Relaxed point defects in InTeBi (Pbam)

Each is one defect in a periodic cell, named by the atoms that it adds and removes. Nearby atoms may have rearranged, and its site needn't be the most stable one. Unless it was free, the lattice is the bulk crystal's, which may come from another functional.

One interstitial Bi atom (Bi25In24Te24, charge +1, atomic moments summing to 1.3 μB), loosely relaxed in r2SCAN+rVV10:
73
Lattice="0 10.8934 0 0 0 13.1674 17.4941 0 0" pbc="T T T"
In 4.477 2.085 0.011
Te 1.759 6.28 0.027
In 13.054 8.911 0.032
Te 10.46 10.085 0.003
Bi 2.037 0.474 0.091
In 13.054 3.404 0.087
Te 15.697 4.535 0.079
Bi 10.498 4.833 0.067
In 10.742 1.002 2.217
Te 13.538 1.527 2.243
Bi 0.435 2.009 2.184
Bi 9.008 3.306 2.227
Te 4.889 3.916 2.184
In 2.083 4.394 2.186
In 15.401 6.451 2.204
Te 12.623 7.086 2.215
Bi 8.441 7.61 2.176
Bi 17.076 8.84 2.206
Te 3.931 9.312 2.155
In 6.716 9.923 2.186
Bi 2.065 0.468 4.25
Te 15.72 4.549 4.348
Bi 6.933 6.096 4.346
Te 1.756 6.288 4.334
Te 7.036 0.852 4.387
In 4.476 2.095 4.367
In 13.099 3.404 4.388
Bi 10.54 4.824 4.389
In 4.364 7.489 4.371
In 13.069 8.919 4.392
Te 10.462 10.07 4.413
Bi 15.632 10.343 4.451
Bi 17.293 8.605 6.341
Bi 0.529 2.08 6.393
In 15.359 6.47 6.424
Te 12.58 7.018 6.506
In 10.688 1.018 6.609
Bi 8.997 3.361 6.569
Te 4.885 3.917 6.562
In 2.099 4.518 6.589
Bi 8.378 7.592 6.574
Te 3.896 9.333 6.55
In 6.685 9.927 6.578
Te 13.469 1.672 6.684
Bi 1.924 0.609 8.75
Te 7.035 0.863 8.766
Bi 16.031 1.594 8.779
In 4.455 2.087 8.759
In 12.961 3.614 8.822
Bi 10.372 4.918 8.806
Te 15.575 4.873 8.797
Bi 6.868 6.112 8.762
Te 1.707 6.333 8.772
In 4.32 7.533 8.756
In 12.92 8.769 8.788
Bi 15.792 9.526 8.808
Te 10.379 10.081 8.789
In 2.087 4.523 10.948
Bi 8.397 7.624 10.932
In 10.703 1.03 10.975
Te 13.473 1.692 10.958
Bi 8.99 3.358 11.026
Te 4.861 3.897 10.977
Te 3.885 9.342 10.952
In 6.673 9.934 10.954
Bi 0.53 2.079 11.122
Te 12.573 7.023 11.075
In 15.346 6.452 11.176
Bi 17.277 8.594 11.283
Bi 6.967 6.103 13.132
In 4.383 7.475 13.126
Bi 15.608 10.348 13.15
Te 7.038 0.851 13.157

One interstitial Bi atom (Bi25In24Te24, charge +3), relaxed in r2SCAN+rVV10:
73
Lattice="0 10.8934 0 0 0 13.1674 17.4941 0 0" pbc="T T T"
Te 7.055 0.855 0.014
In 4.499 2.082 0.047
Bi 10.539 4.822 0.021
Bi 6.951 6.101 0.004
Te 1.757 6.269 0.044
In 13.069 8.922 0.014
In 13.106 3.42 0.052
Te 15.739 4.539 0.057
Bi 2.061 0.444 0.151
In 10.77 1.009 2.178
Te 13.567 1.534 2.185
Bi 0.414 2.026 2.19
Bi 9.047 3.32 2.191
Te 4.891 3.912 2.217
In 2.095 4.392 2.206
In 15.409 6.457 2.179
Te 12.632 7.076 2.177
Bi 8.434 7.602 2.213
Bi 17.084 8.836 2.183
Te 3.94 9.316 2.189
In 6.737 9.933 2.21
Bi 2.023 0.448 4.242
In 13.124 3.42 4.317
Te 15.749 4.547 4.309
In 13.074 8.928 4.333
Te 7.027 0.854 4.408
In 4.468 2.075 4.381
Bi 10.563 4.828 4.365
Bi 6.937 6.096 4.391
Te 1.757 6.271 4.373
In 4.362 7.476 4.415
Te 10.48 10.086 4.379
Bi 15.627 10.355 4.412
Bi 17.243 8.63 6.345
In 15.349 6.468 6.353
Bi 0.621 2.088 6.452
Bi 9.042 3.323 6.536
Te 12.578 7.036 6.469
In 10.762 1.002 6.584
Te 13.546 1.722 6.638
Te 4.891 3.883 6.585
In 2.142 4.557 6.627
Bi 8.378 7.603 6.61
Te 3.89 9.332 6.581
In 6.68 9.929 6.597
Bi 16.065 1.73 8.749
Bi 2.029 0.537 8.756
Te 7.049 0.853 8.795
In 4.497 2.092 8.797
In 12.936 3.644 8.775
Bi 10.345 4.922 8.777
Te 15.55 4.914 8.757
Bi 6.864 6.114 8.785
Te 1.69 6.324 8.803
In 4.314 7.53 8.79
In 12.959 8.677 8.762
Bi 15.747 9.613 8.778
Te 10.492 10.053 8.76
In 10.742 1.01 10.936
Te 13.521 1.72 10.907
Bi 9.017 3.328 10.995
Te 4.848 3.889 11.006
In 2.083 4.511 10.97
Te 12.592 7.026 11.05
Bi 8.391 7.61 10.967
Te 3.887 9.346 10.988
In 6.682 9.929 10.987
Bi 0.605 2.017 11.094
In 15.36 6.452 11.174
Bi 17.252 8.622 11.198
In 4.369 7.471 13.138
Te 10.478 10.09 13.14
Bi 15.625 10.348 13.128

One interstitial Bi atom (Bi25In24Te24, charge -1), relaxed in r2SCAN+rVV10:
73
Lattice="0 10.8934 0 0 0 13.1674 17.4941 0 0" pbc="T T T"
Te 15.767 4.62 0.024
Bi 10.46 4.962 0.038
In 13.075 3.685 0.076
Bi 17.183 8.941 0.353
In 10.757 1.054 2.137
Bi 0.293 2.074 2.134
Te 5.017 3.841 2.096
In 2.215 4.213 2.071
In 15.703 6.771 2.09
Te 12.832 7.169 2.14
Bi 8.425 7.624 2.099
Te 3.877 9.254 2.134
In 6.661 9.908 2.105
Te 13.525 1.696 2.153
Bi 9.054 3.386 2.213
Bi 0.039 8.684 3.689
Bi 1.828 0.581 4.301
Te 7.025 0.805 4.316
In 4.435 2.02 4.271
Te 15.738 4.704 4.306
Te 1.95 5.984 4.294
Bi 6.994 6.095 4.307
In 4.407 7.425 4.315
Te 10.44 10.132 4.348
In 13.164 3.49 4.386
Bi 10.594 4.892 4.379
In 13.044 8.967 4.378
Bi 15.412 10.617 4.576
Bi 0.281 2.057 6.518
Bi 9.018 3.358 6.489
Te 4.957 3.773 6.524
In 2.173 4.211 6.502
In 15.403 6.512 6.49
Bi 8.41 7.633 6.532
Te 3.853 9.27 6.476
In 6.638 9.895 6.505
In 10.77 1.056 6.559
Te 12.603 7.167 6.595
Te 13.516 1.729 6.657
Bi 16.935 8.958 6.692
In 12.947 3.766 8.598
Te 15.674 4.609 8.628
Te 1.763 6.128 8.587
Bi 1.802 0.559 8.714
Te 6.98 0.803 8.719
In 4.382 1.985 8.707
Bi 10.32 4.985 8.708
Bi 6.863 6.106 8.671
In 4.286 7.475 8.692
Te 10.485 10.134 8.779
In 13.09 8.899 8.873
Bi 15.482 10.443 9.587
Bi 17.482 8.339 10.59
Te 4.919 3.876 10.822
In 2.132 4.357 10.841
In 10.655 1.13 10.931
Bi 0.308 2.118 10.894
Te 13.309 2.093 10.871
In 15.453 6.326 10.923
Bi 8.371 7.603 10.874
Te 3.856 9.291 10.901
In 6.648 9.898 10.919
Bi 8.959 3.458 10.984
Te 12.654 6.936 10.961
Bi 15.058 10.855 12.65
In 4.389 2.054 13.04
In 12.955 8.913 13.037
Bi 1.781 0.576 13.096
Te 6.996 0.836 13.086
Te 1.861 6.087 13.106
Bi 6.914 6.108 13.085
In 4.348 7.472 13.091
Te 10.373 10.145 13.091

One interstitial Bi atom (Bi25In24Te24, charge -3), relaxed in r2SCAN+rVV10:
73
Lattice="0 10.8934 0 0 0 13.1674 17.4941 0 0" pbc="T T T"
Te 1.87 6.354 0.025
In 4.56 7.314 0.005
Bi 15.985 10.258 0.019
Te 10.546 10.019 0.062
Bi 1.214 1.147 0.163
Bi 7.155 5.996 0.179
Te 3.944 9.457 1.872
In 6.754 9.927 2.129
In 10.829 1.003 2.197
Te 13.627 1.589 2.238
Bi 9.129 3.333 2.18
Te 4.77 3.659 2.18
In 15.308 6.543 2.153
Te 12.522 7.035 2.201
In 2.093 4.562 2.255
Bi 17.206 8.699 2.316
Bi 17.454 2.639 2.437
Bi 8.439 7.587 2.418
Bi 1.544 0.763 4.24
Te 6.966 0.855 4.346
In 4.31 7.912 4.308
In 4.259 1.851 4.441
Bi 10.558 4.803 4.45
Te 15.605 4.802 4.422
Te 1.87 6.406 4.444
In 13.033 8.785 4.421
Te 10.494 10.11 4.41
Bi 15.585 10.24 4.419
In 13.117 3.373 4.463
Bi 6.698 6.204 4.522
Bi 17.47 2.376 6.315
Te 3.85 9.751 6.484
Te 13.607 1.516 6.611
Bi 8.981 3.25 6.555
In 1.95 4.459 6.615
Bi 8.429 7.669 6.598
Bi 17.185 8.766 6.561
In 6.674 9.983 6.635
In 10.802 1.008 6.658
Te 4.674 3.555 6.718
In 15.32 6.572 6.664
Te 12.538 7.065 6.661
In 4.611 6.842 7.538
Bi 1.353 0.97 8.617
Te 15.748 4.663 8.733
Te 1.777 6.384 8.695
In 13.09 3.447 8.831
Bi 10.36 4.786 8.789
In 13.163 8.989 8.83
Te 10.459 10.044 8.816
Te 7.066 0.863 8.857
Bi 15.915 10.283 8.859
Bi 7.329 6.074 8.957
In 4.294 1.766 9.079
Te 4.677 8.363 10.484
Bi 17.491 2.527 10.908
In 2.026 4.59 10.896
In 15.474 6.518 10.907
In 10.827 0.952 11.028
Te 13.637 1.458 11.008
Te 4.782 3.928 10.995
Te 12.697 7.015 10.965
Bi 17.407 8.686 10.981
In 7.096 9.831 10.985
Bi 9.08 3.254 11.059
Bi 3.175 10.702 11.15
Bi 8.8 7.507 11.213
In 4.334 1.852 13.027
Te 7.12 0.851 13.142
In 13.229 3.326 13.137
Te 15.744 4.707 13.153
Bi 10.701 4.781 13.164
In 13.241 8.917 13.159

One interstitial Bi atom (Bi25In24Te24, charge +2, atomic moments summing to 0.7 μB), loosely relaxed in r2SCAN+rVV10:
73
Lattice="0 10.8934 0 0 0 13.1674 17.4941 0 0" pbc="T T T"
In 4.475 2.086 0.017
Te 1.748 6.263 0.016
In 13.055 8.932 0.049
Te 10.453 10.081 0.008
Bi 2.054 0.436 0.103
In 13.05 3.411 0.098
Te 15.699 4.525 0.084
Bi 10.489 4.837 0.067
Te 3.913 9.322 2.14
In 10.738 1.001 2.216
Te 13.536 1.519 2.237
Bi 0.435 1.987 2.182
Bi 9.015 3.314 2.234
Te 4.871 3.922 2.183
In 2.063 4.389 2.189
In 15.395 6.452 2.197
Te 12.618 7.083 2.211
Bi 8.424 7.62 2.181
Bi 17.086 8.826 2.214
In 6.705 9.938 2.189
Bi 2.079 0.447 4.243
Te 15.72 4.545 4.333
Bi 6.92 6.105 4.349
Te 1.741 6.287 4.341
Te 7.031 0.857 4.394
In 4.473 2.097 4.365
In 13.1 3.407 4.363
Bi 10.544 4.83 4.397
In 4.347 7.492 4.371
In 13.066 8.926 4.376
Te 10.463 10.076 4.418
Bi 15.626 10.346 4.441
Bi 0.534 2.056 6.401
In 15.347 6.454 6.398
Bi 17.246 8.611 6.363
Te 12.578 7.037 6.514
In 10.734 1.014 6.611
Bi 9.024 3.342 6.579
Te 4.865 3.923 6.561
In 2.078 4.512 6.586
Bi 8.372 7.595 6.576
Te 3.889 9.327 6.555
In 6.677 9.926 6.575
Te 13.52 1.701 6.675
Bi 1.98 0.567 8.724
Te 7.033 0.857 8.767
Bi 16.033 1.7 8.812
In 4.469 2.1 8.751
In 12.94 3.615 8.827
Bi 10.362 4.924 8.813
Te 15.549 4.895 8.798
Bi 6.867 6.108 8.76
Te 1.691 6.323 8.769
In 4.315 7.519 8.756
In 12.961 8.713 8.794
Bi 15.77 9.597 8.811
Te 10.479 10.071 8.796
In 2.087 4.522 10.936
Bi 8.397 7.623 10.931
Te 3.881 9.34 10.944
In 10.715 1.034 10.992
Te 13.484 1.707 10.971
Bi 8.987 3.352 11.028
Te 4.852 3.888 10.975
In 6.668 9.929 10.958
Bi 0.591 2.041 11.096
Te 12.57 7.043 11.077
In 15.331 6.44 11.201
Bi 17.249 8.586 11.248
Bi 6.971 6.104 13.131
In 4.377 7.468 13.115
Te 7.032 0.856 13.157
Bi 15.623 10.34 13.159

One interstitial In atom (Bi24In25Te24, charge +1), relaxed in r2SCAN+rVV10:
73
Lattice="0 10.8934 0 0 0 13.1674 17.4941 0 0" pbc="T T T"
Te 7.076 0.827 0.01
In 4.528 2.093 0.044
In 13.099 3.389 0.041
Te 15.719 4.555 0.043
Bi 10.526 4.78 0.033
Bi 6.968 6.093 0.003
Te 1.787 6.297 0.035
In 13.071 8.907 0.013
Bi 2.062 0.544 0.088
In 10.78 0.994 2.188
Te 13.57 1.527 2.194
Bi 0.444 2.075 2.174
Bi 9.025 3.269 2.188
Te 4.924 3.923 2.216
In 2.123 4.431 2.198
In 15.413 6.46 2.182
Te 12.63 7.07 2.186
Bi 8.466 7.583 2.206
Bi 17.099 8.83 2.188
Te 3.968 9.295 2.193
In 6.748 9.895 2.203
Bi 2 0.544 4.293
In 13.112 3.402 4.341
Te 15.725 4.569 4.333
Te 7.041 0.831 4.398
In 4.484 2.076 4.374
Bi 10.535 4.789 4.357
Bi 6.969 6.088 4.391
Te 1.792 6.293 4.367
In 4.4 7.476 4.385
In 13.079 8.907 4.357
Te 10.484 10.073 4.386
Bi 15.635 10.338 4.425
In 15.307 6.503 6.381
Te 12.513 6.976 6.435
Bi 0.571 2.112 6.463
Bi 9.031 3.289 6.538
Bi 17.184 8.664 6.462
In 10.783 0.99 6.594
Te 13.55 1.696 6.628
Te 4.933 3.886 6.579
In 2.164 4.51 6.573
Bi 8.4 7.603 6.613
Te 3.903 9.314 6.565
In 6.683 9.913 6.592
Bi 1.992 0.602 8.758
Te 7.041 0.84 8.788
In 16.042 1.924 8.785
In 4.487 2.097 8.79
In 12.938 3.597 8.771
Bi 10.354 4.884 8.774
Te 15.508 4.946 8.769
Bi 6.876 6.112 8.779
Te 1.732 6.273 8.785
In 4.321 7.523 8.777
In 12.963 8.574 8.769
Bi 15.601 9.814 8.775
Te 10.497 10.028 8.766
In 10.751 0.997 10.939
Te 13.516 1.689 10.918
Bi 9.011 3.302 10.993
Te 4.921 3.896 10.996
In 2.141 4.497 10.998
Bi 8.403 7.602 10.963
Te 3.902 9.322 10.987
In 6.687 9.912 10.978
Bi 0.585 2.069 11.092
Te 12.52 6.975 11.096
Bi 17.181 8.66 11.077
In 15.311 6.492 11.166
Te 10.48 10.08 13.148
Bi 15.637 10.329 13.127
In 4.398 7.481 13.162

One interstitial In atom (Bi24In25Te24, charge +3), relaxed in r2SCAN+rVV10:
73
Lattice="0 10.8934 0 0 0 13.1674 17.4941 0 0" pbc="T T T"
Bi 1.976 0.549 0.045
Te 7.029 0.864 0.012
In 4.473 2.106 0.014
In 13.108 3.414 0.026
Te 15.746 4.552 0.045
Bi 10.527 4.809 0.009
Bi 6.944 6.123 0.012
Te 1.743 6.312 0.016
In 13.069 8.842 0.027
Bi 15.622 10.278 0.036
Bi 0.375 2.09 2.146
In 10.8 0.984 2.183
Te 13.589 1.563 2.197
Bi 9.064 3.293 2.197
Te 4.869 3.933 2.194
In 2.075 4.44 2.196
In 15.403 6.413 2.211
Te 12.618 6.997 2.191
Bi 8.434 7.635 2.201
Bi 17.106 8.76 2.228
Te 3.902 9.357 2.187
In 6.704 9.942 2.207
Bi 1.955 0.53 4.23
Te 7.016 0.878 4.391
In 4.447 2.097 4.365
In 13.127 3.398 4.375
Te 15.759 4.537 4.372
Bi 10.562 4.81 4.376
Bi 6.948 6.112 4.367
Te 1.761 6.314 4.37
In 4.379 7.509 4.376
In 13.048 8.831 4.363
Te 10.476 10.047 4.375
Bi 15.587 10.285 4.401
In 15.383 6.433 6.443
Bi 0.694 2.104 6.544
Bi 9.023 3.299 6.524
Te 12.589 6.964 6.531
Bi 17.176 8.708 6.494
Te 3.905 9.356 6.544
In 10.75 0.984 6.563
Te 13.548 1.623 6.628
Te 4.918 3.918 6.562
In 2.17 4.593 6.604
Bi 8.396 7.619 6.584
In 6.69 9.944 6.578
In 16.102 1.775 8.675
Bi 2.126 0.564 8.768
Te 7.074 0.851 8.791
In 4.558 2.144 8.785
In 12.902 3.486 8.793
Te 15.552 4.719 8.79
Bi 10.347 4.848 8.785
Bi 6.886 6.135 8.764
Te 1.724 6.366 8.777
In 4.345 7.569 8.757
In 12.863 8.677 8.778
Bi 15.596 9.773 8.833
Te 10.438 10.067 8.775
Te 13.552 1.639 10.945
In 2.148 4.576 10.946
In 10.766 0.993 10.984
Bi 0.628 2.113 10.959
Bi 9.005 3.283 11.013
Te 4.906 3.938 10.998
Te 12.609 6.968 11.03
Bi 8.404 7.607 10.973
Te 3.909 9.341 10.987
In 6.696 9.93 10.989
In 15.4 6.44 11.13
Bi 17.229 8.693 11.134
In 4.361 7.505 13.16
Te 10.492 10.045 13.158

One interstitial In atom (Bi24In25Te24, charge -1), relaxed in r2SCAN+rVV10:
73
Lattice="0 10.8934 0 0 0 13.1674 17.4941 0 0" pbc="T T T"
In 3.965 1.272 1.523
In 10.816 0.973 2.122
Te 13.625 1.527 2.157
Bi 9.126 3.313 2.159
Te 4.883 4.191 2.228
In 2.09 4.516 2.181
In 15.428 6.427 2.166
Te 12.644 6.966 2.18
Bi 8.539 7.621 2.173
Bi 17.188 8.718 2.185
Te 3.977 9.041 2.176
In 6.72 9.863 2.159
Bi 0.276 2.26 2.298
Te 6.956 0.868 4.346
In 13.177 3.353 4.349
In 13.126 8.827 4.326
Te 10.539 10.063 4.334
Bi 15.682 10.264 4.348
Bi 1.947 0.717 4.375
In 4.454 2.289 4.396
Te 15.753 4.604 4.373
Bi 10.621 4.776 4.387
Bi 7.137 6.134 4.415
Te 1.722 6.352 4.385
In 4.447 7.292 4.417
In 10.843 0.984 6.549
Te 4.858 4.149 6.524
In 15.44 6.469 6.544
Te 12.659 7.04 6.542
Bi 17.183 8.775 6.54
Te 3.945 9.247 6.542
Te 13.636 1.551 6.557
Bi 0.357 2.126 6.57
Bi 9.095 3.276 6.557
In 1.998 4.512 6.554
Bi 8.567 7.74 6.577
In 6.69 9.941 6.568
Bi 2 0.727 8.728
In 4.47 2.334 8.675
Te 15.735 4.644 8.735
Bi 7.053 6.141 8.677
Te 1.714 6.366 8.72
In 4.406 7.37 8.711
Te 6.958 0.865 8.795
In 13.167 3.363 8.757
Bi 10.603 4.78 8.753
In 13.137 8.821 8.768
Te 10.553 10.063 8.754
Bi 15.697 10.254 8.766
Bi 0.272 2.273 10.756
Te 4.891 4.251 10.829
In 2.087 4.527 10.923
Te 12.637 6.983 10.922
Bi 8.514 7.584 10.932
Bi 17.201 8.718 10.924
In 10.826 0.98 10.961
Te 13.628 1.54 10.951
Bi 9.114 3.3 10.958
In 15.422 6.444 10.968
Te 3.972 9.065 10.994
In 6.73 9.852 10.986
In 4.109 1.341 11.601
Bi 1.325 0.653 13.091
In 13.192 3.355 13.145
Te 15.772 4.59 13.142
Bi 10.648 4.79 13.143
Bi 7.114 6.026 13.147
Te 1.743 6.305 13.14
In 13.091 8.866 13.14
Te 10.435 10.033 13.115
Bi 15.758 10.236 13.142
Te 6.867 0.834 13.151
In 4.459 7.228 13.157

One interstitial In atom (Bi24In25Te24, charge -3), relaxed in r2SCAN+rVV10:
73
Lattice="0 10.8934 0 0 0 13.1674 17.4941 0 0" pbc="T T T"
Te 15.715 4.616 0.005
Bi 10.59 4.747 0.02
Bi 7.062 6.076 0.023
Te 1.773 6.352 0.051
In 4.448 7.36 0.109
In 4.377 1.646 0.609
In 10.791 0.932 2.13
Te 4.003 9.417 2.135
In 6.825 9.949 2.146
Te 13.593 1.522 2.183
Bi 9.059 3.24 2.193
Te 4.938 4.085 2.245
In 2.134 4.519 2.221
In 15.323 6.468 2.173
Te 12.536 6.934 2.232
Bi 8.556 7.644 2.2
Bi 17.138 8.723 2.223
Bi 0.24 2.327 2.363
Bi 1.903 0.754 4.386
Te 6.973 0.867 4.408
In 4.445 2.254 4.403
In 13.122 3.334 4.394
Bi 10.561 4.749 4.391
Te 15.676 4.657 4.381
Bi 6.981 6.181 4.36
Te 1.776 6.428 4.361
In 4.408 7.597 4.387
In 13.054 8.767 4.385
Te 10.501 10.063 4.377
Bi 15.611 10.239 4.391
Bi 0.232 2.328 6.417
Te 4.915 4.251 6.422
In 2.088 4.56 6.545
Te 12.542 6.971 6.549
Bi 17.186 8.715 6.512
In 10.767 0.947 6.629
Te 13.575 1.516 6.601
Bi 9.04 3.253 6.572
In 15.326 6.5 6.576
Bi 8.498 7.63 6.583
Te 3.964 9.357 6.646
In 6.761 9.943 6.653
In 4.426 2.174 8.483
Bi 1.264 0.728 8.747
Te 15.7 4.636 8.729
Bi 7.004 6.063 8.749
In 4.406 7.363 8.71
Te 7.112 0.88 8.816
In 13.131 3.358 8.786
Bi 10.572 4.766 8.753
Te 1.736 6.352 8.757
Te 10.414 9.998 8.781
Bi 15.885 10.248 8.792
In 13.117 8.823 8.862
Bi 0.032 2.491 10.949
Te 4.921 4.166 10.947
In 10.784 0.91 10.958
In 3.428 1.234 11.048
Te 13.599 1.517 10.961
Bi 9.108 3.27 10.965
In 2.152 4.532 10.988
In 15.289 6.446 10.957
Te 12.485 6.758 10.957
Bi 8.467 7.588 10.955
Bi 17.205 8.625 10.989
Te 4.026 9.067 10.996
In 6.765 9.929 10.974
Te 7.187 0.864 13.13
In 13.075 8.747 13.087
Te 10.437 9.986 13.132
Bi 15.753 10.22 13.142
Bi 1.13 0.687 13.154
In 13.148 3.344 13.15

One interstitial In atom (Bi24In25Te24, charge +2, atomic moments summing to 0.7 μB), relaxed in r2SCAN+rVV10:
73
Lattice="0 10.8934 0 0 0 13.1674 17.4941 0 0" pbc="T T T"
Te 7.042 0.858 0.012
In 4.483 2.104 0.022
In 13.107 3.392 0.039
Bi 10.53 4.787 0.026
Bi 6.953 6.115 0.006
Te 1.767 6.31 0.021
In 13.071 8.861 0.028
Bi 15.631 10.29 0.008
Bi 1.994 0.562 0.052
Te 15.736 4.543 0.052
In 10.793 0.98 2.19
Te 13.583 1.538 2.201
Bi 0.397 2.094 2.159
Bi 9.046 3.273 2.195
Te 4.887 3.934 2.198
In 2.09 4.444 2.194
In 15.411 6.424 2.205
Te 12.626 7.019 2.195
Bi 8.443 7.622 2.2
Bi 17.104 8.783 2.218
Te 3.925 9.334 2.181
In 6.713 9.929 2.202
Bi 1.97 0.549 4.256
Te 7.025 0.864 4.389
In 4.46 2.095 4.365
In 13.118 3.395 4.361
Te 15.743 4.541 4.361
Bi 10.547 4.794 4.367
Bi 6.951 6.112 4.372
Te 1.773 6.313 4.366
In 4.383 7.508 4.375
In 13.06 8.857 4.366
Te 10.476 10.051 4.384
Bi 15.607 10.3 4.418
In 15.349 6.453 6.426
Bi 0.634 2.124 6.498
Bi 9.03 3.292 6.537
Te 12.556 6.964 6.495
Bi 17.183 8.674 6.476
In 10.761 0.979 6.58
Te 13.543 1.65 6.632
Te 4.932 3.911 6.563
In 2.173 4.564 6.588
Bi 8.397 7.617 6.591
Te 3.903 9.349 6.552
In 6.688 9.939 6.581
In 16.056 1.812 8.7
Bi 2.061 0.602 8.759
Te 7.063 0.853 8.786
In 4.53 2.135 8.783
In 12.931 3.533 8.79
Te 15.552 4.812 8.784
Bi 10.361 4.862 8.784
Bi 6.885 6.133 8.77
Te 1.733 6.334 8.777
In 4.339 7.559 8.763
In 12.914 8.632 8.778
Bi 15.614 9.763 8.816
Te 10.468 10.04 8.775
Te 13.545 1.652 10.936
In 10.769 0.988 10.966
Bi 0.59 2.111 11.008
Bi 9.018 3.286 11.004
Te 4.915 3.925 10.995
In 2.145 4.544 10.962
Bi 8.403 7.613 10.969
Te 3.905 9.347 10.98
In 6.693 9.933 10.984
In 15.361 6.45 11.148
Te 12.572 6.966 11.063
Bi 17.213 8.658 11.124
In 4.38 7.505 13.153
Te 10.488 10.056 13.156

One interstitial Te atom (Bi24In24Te25, charge +2), relaxed in r2SCAN+rVV10:
73
Lattice="0 10.8934 0 0 0 13.1674 17.4941 0 0" pbc="T T T"
Te 7.112 0.871 -0.001
In 13.046 3.301 0.045
Bi 10.547 4.773 0.028
In 13.095 8.8 0.007
Te 10.533 10.052 0.004
In 4.54 2.065 0.066
Te 1.823 6.476 0.113
Te 15.567 4.698 0.159
Bi 2.252 0.299 0.402
Bi 0.448 2.115 2.076
In 10.826 0.956 2.217
Te 13.621 1.517 2.219
Bi 9.102 3.266 2.227
Te 4.935 3.932 2.193
In 2.139 4.475 2.163
Te 12.647 7.006 2.217
Bi 8.529 7.586 2.17
Bi 17.173 8.868 2.234
In 6.862 9.947 2.213
Te 4.098 9.267 2.253
In 15.446 6.586 2.392
Bi 1.915 0.663 4.354
Te 7.074 0.907 4.394
In 4.475 2.114 4.386
In 13.188 3.356 4.398
Te 15.809 4.57 4.399
Bi 10.633 4.78 4.385
Bi 7.102 6.067 4.389
Te 1.819 6.273 4.384
In 4.47 7.324 4.374
In 13.07 8.861 4.394
Te 10.479 10.022 4.396
Bi 15.607 10.346 4.406
In 15.445 6.575 6.397
Te 4.089 9.265 6.487
In 10.822 0.98 6.564
Te 13.617 1.533 6.589
Bi 0.428 2.115 6.618
Bi 9.103 3.298 6.556
Te 4.917 3.937 6.577
In 2.123 4.472 6.608
Te 12.645 6.985 6.556
Bi 8.514 7.582 6.63
Bi 17.164 8.858 6.581
In 6.85 9.947 6.57
Bi 2.221 0.31 8.305
In 4.511 2.057 8.701
Te 15.581 4.707 8.67
Te 1.802 6.456 8.676
Te 7.092 0.877 8.782
In 13.056 3.327 8.757
Bi 10.554 4.801 8.774
Bi 6.997 6.073 8.802
In 4.463 7.507 8.756
In 13.062 8.769 8.782
Te 10.516 10.057 8.761
Bi 15.602 10.203 8.839
Te 0.978 0.835 10.935
In 10.79 0.979 10.969
Te 13.586 1.568 10.974
Bi 9.068 3.302 10.967
Bi 16.931 3.27 10.996
Te 4.598 3.816 10.961
In 1.925 4.799 10.988
In 15.225 6.474 11.002
Te 12.46 7.007 10.99
Bi 8.493 7.614 10.969
Bi 17.098 8.63 10.98
Te 4.012 9.314 10.96
In 6.782 9.934 10.969
Bi 7.024 6.08 13.14
Bi 15.642 10.23 13.143
In 4.488 7.506 13.157

One interstitial Te atom (Bi24In24Te25, charge +4), loosely relaxed in r2SCAN+rVV10:
73
Lattice="0 10.8934 0 0 0 13.1674 17.4941 0 0" pbc="T T T"
Bi 1.804 0.605 0.03
In 4.321 2.072 0.047
Te 1.664 6.241 0.021
Te 10.458 9.932 0.034
Te 6.956 0.907 0.081
Bi 6.69 5.971 0.089
In 4.208 7.516 0.084
Bi 15.814 10.262 0.075
Bi 10.678 4.386 0.173
In 13.184 9.018 0.285
Te 12.597 6.835 2.09
Bi 0.271 2.085 2.22
Te 4.773 3.859 2.245
In 1.977 4.42 2.221
In 15.409 6.334 2.175
Bi 8.314 7.492 2.188
Bi 17.188 8.612 2.214
Te 3.849 9.365 2.238
In 6.648 9.852 2.191
In 10.787 0.817 2.271
Te 13.567 1.419 2.254
Bi 8.956 3.072 2.371
Bi 1.743 0.579 4.412
Te 6.937 0.83 4.408
In 4.292 2.02 4.408
In 13.137 3.343 4.363
Te 15.722 4.512 4.369
Bi 10.55 4.736 4.367
Bi 6.795 6.028 4.379
Te 1.688 6.269 4.399
In 4.261 7.503 4.402
In 13.048 8.587 4.377
Te 10.448 9.802 4.371
Bi 15.606 10.064 4.382
Bi 8.916 3.067 6.356
In 10.766 0.832 6.464
Te 13.544 1.438 6.492
Bi 17.197 8.594 6.516
Bi 0.285 2.101 6.611
Te 4.772 3.878 6.581
In 1.979 4.441 6.589
In 15.408 6.324 6.573
Bi 8.303 7.47 6.596
Te 3.839 9.348 6.575
In 6.64 9.839 6.612
Te 12.592 6.829 6.658
In 13.194 9.011 8.451
Bi 10.629 4.443 8.569
Te 6.965 0.88 8.73
In 13.278 3.171 8.738
Bi 6.686 5.957 8.682
In 4.212 7.52 8.743
Te 10.473 9.914 8.689
Bi 15.821 10.254 8.66
Bi 1.814 0.609 8.786
In 4.335 2.083 8.77
Te 15.777 4.471 8.752
Te 1.67 6.251 8.8
In 10.959 0.641 10.939
Te 13.675 1.363 10.926
In 15.693 6.29 10.946
Bi 17.207 8.761 10.947
Bi 0.331 2.102 10.991
Te 9.344 2.964 10.961
Te 4.827 3.841 10.997
In 2.05 4.426 10.988
Bi 10.449 6.355 10.993
Te 13.09 7.545 10.956
Bi 7.729 7.66 10.978
Te 3.757 9.283 10.999
In 6.397 10.237 10.998
In 13.336 3.119 13.149
Te 15.794 4.489 13.159
